Relaxed structures from a DFT study of interstitial H in amorphous In-Ga-Zn oxide (In:Ga:Zn = 3:2:1)

They can include metastable forms and reference structures, such as a clean host or a free molecule. Learned potentials proposed many of the starting structures, and made any amorphous part.

A periodic cell (Ga24HIn36O102Zn12, charge -1), relaxed in HSE06:
175
Lattice="13.0706 0 0 0 13.0706 0 0 0 13.0706" pbc="T T T"
O 7.123 12.303 0.011
Ga 10.959 2.03 0.104
O 12.04 9.219 0.214
O 10.374 12.15 0.302
In 12.221 11.334 0.646
Ga 5.428 11.407 0.554
Zn 8.258 2.636 0.698
O 8.746 9.309 0.737
O 6.37 1.929 0.769
O 10.247 3.634 0.842
O 0.57 3.077 0.855
O 3.225 1.346 0.989
O 4.518 4.025 1.132
Zn 0.56 8.248 1.051
O 3.584 11.58 1.097
Ga 7.821 5.809 1.167
Zn 4.578 5.989 1.195
In 10.421 8.078 1.251
O 5.816 9.754 1.366
In 2.533 3.49 1.534
O 6.447 6.907 1.51
O 0.795 12.344 1.504
Ga 7.209 0.208 1.631
Ga 13.023 5.336 1.551
O 11.443 1.205 1.661
O 9.627 6.084 1.675
O 7.798 4.138 1.894
O 1.714 5.394 2.112
O 12.299 7.083 2.134
In 3.735 9.518 2.077
O 5.646 12.494 2.168
Ga 4.091 0.362 2.302
O 8.539 1.323 2.268
O 1.64 9.25 2.251
O 8.246 11.775 2.409
In 10.058 12.787 2.401
In 6.016 3.31 2.501
In 7.665 9.853 2.452
Ga 10.145 4.422 2.583
O 4.046 7.374 2.563
In 12.803 2.333 2.699
O 11.457 11.17 2.663
O 12.066 4.346 2.813
O 4.924 1.746 3.293
O 9.84 8.643 3.291
Ga 1.177 12.428 3.256
O 1.662 2.945 3.474
Zn 2.492 6.587 3.459
O 5.143 4.934 3.571
O 2.882 0.031 3.71
In 5.937 6.952 3.707
O 7.032 8.719 3.949
Ga 11.088 9.899 3.913
O 0.109 0.71 4.012
Ga 12.158 7.012 4.019
Ga 1.18 9.437 4.027
O 3.817 10.142 4.095
Zn 8.884 1.892 4.197
O 9.891 3.558 4.17
O 7.805 6.052 4.209
O 12.502 8.796 4.313
O 9.922 0.181 4.535
O 0.836 11.151 4.471
Ga 9.035 7.357 4.561
O 7.102 2.694 4.696
Zn 0.967 4.329 4.679
Zn 2.351 1.669 4.772
O 0.462 6.166 4.802
O 10.634 6.331 4.75
O 2.145 8.116 4.888
Ga 5.599 1.686 5.006
Ga 4.4 4.503 5.165
O 2.78 5.376 5.243
In 11.949 12.691 5.275
O 10.848 10.834 5.437
In 3.762 11.752 5.418
O 4.057 2.685 5.548
Zn 7.504 4.579 5.537
O 7.401 11.129 5.531
H 6.725 11.84 5.544
O 5.365 7.532 5.726
Zn 3.846 8.787 5.676
O 5.667 0.114 5.913
O 12.714 3.632 5.925
In 10.803 4.522 5.941
O 8.677 8.333 6.051
In 6.726 9.151 6.056
Ga 1.744 6.75 6.172
In 9.193 11.813 6.185
O 5.718 4.839 6.372
O 11.511 1.274 6.578
O 1.754 1.713 6.624
O 4.92 10.266 6.667
O 8.933 4.625 6.819
Ga 0.024 2.197 7.034
O 12.783 11.909 7
O 8.773 0.433 7.342
O 3.196 7.584 7.302
In 1.767 11.855 7.389
In 3.505 2.682 7.59
In 4.782 6.23 7.56
O 0.798 6.702 7.71
O 11.24 8.285 7.683
In 12.04 10.15 7.741
In 6.723 0.568 7.808
O 9.813 10.674 7.923
Ga 10.411 1.149 8.006
In 9.221 8.583 8.017
O 5.569 2.261 8.056
O 11.283 4.975 8.113
O 7.151 9.04 8.208
O 3.536 4.655 8.264
O 1.151 9.881 8.3
Zn 12.068 6.717 8.361
Ga 4.927 10.96 8.376
O 3.629 12.238 8.514
O 12.784 2.065 8.841
In 9.194 4.924 8.881
In 1.923 7.939 8.948
O 6.355 11.97 8.915
O 9.885 2.562 9.06
O 1.13 12.585 9.319
O 5.539 6.758 9.397
O 2.872 2.296 9.464
O 8.997 7.082 9.504
O 10.816 0.088 9.561
Ga 6.257 2.985 9.612
Ga 6.162 8.462 9.608
O 4.693 9.592 9.627
In 11.832 3.612 9.74
O 7.327 4.462 9.65
Zn 9.941 11.287 9.743
O 11.95 10.368 9.921
O 7.186 1.406 9.974
In 3.013 0.365 10.129
O 12.661 7.407 10.224
In 2.989 4.25 10.269
In 0.981 10.712 10.341
In 12.751 0.468 10.44
In 9.184 1.173 10.537
O 2.475 6.337 10.496
O 0.635 4.113 10.715
O 10.364 4.667 10.656
O 2.276 8.988 10.743
O 8.556 12.201 10.829
O 5.156 3.744 10.941
O 9.505 9.608 11.004
In 6.415 12.635 10.958
In 6.251 5.652 11.076
Ga 8.733 7.864 11.176
In 11.502 8.805 11.216
O 6.908 8.126 11.326
Ga 3.874 10.11 11.293
O 2.746 11.576 11.316
O 4.697 0.729 11.39
In 0.506 6.06 11.463
O 1.489 1.077 11.627
O 12.076 2.123 11.699
O 5.446 10.957 11.814
O 0.092 11.86 11.937
Ga 3.061 7.455 11.95
Ga 0.92 2.79 12.096
O 2.703 3.52 12.285
O 10.187 7.375 12.256
O 9.306 1.732 12.443
O 7.968 5.66 12.388
O 4.707 6.49 12.351
In 10.204 5.262 12.547
In 4.625 2.414 12.616
In 8.831 11.058 12.608
O 3.902 8.928 12.786
O 1.529 7.136 12.925
O 12.28 5.46 12.964
In 2.114 12.677 13.026
Zn 5.848 8.249 13.068
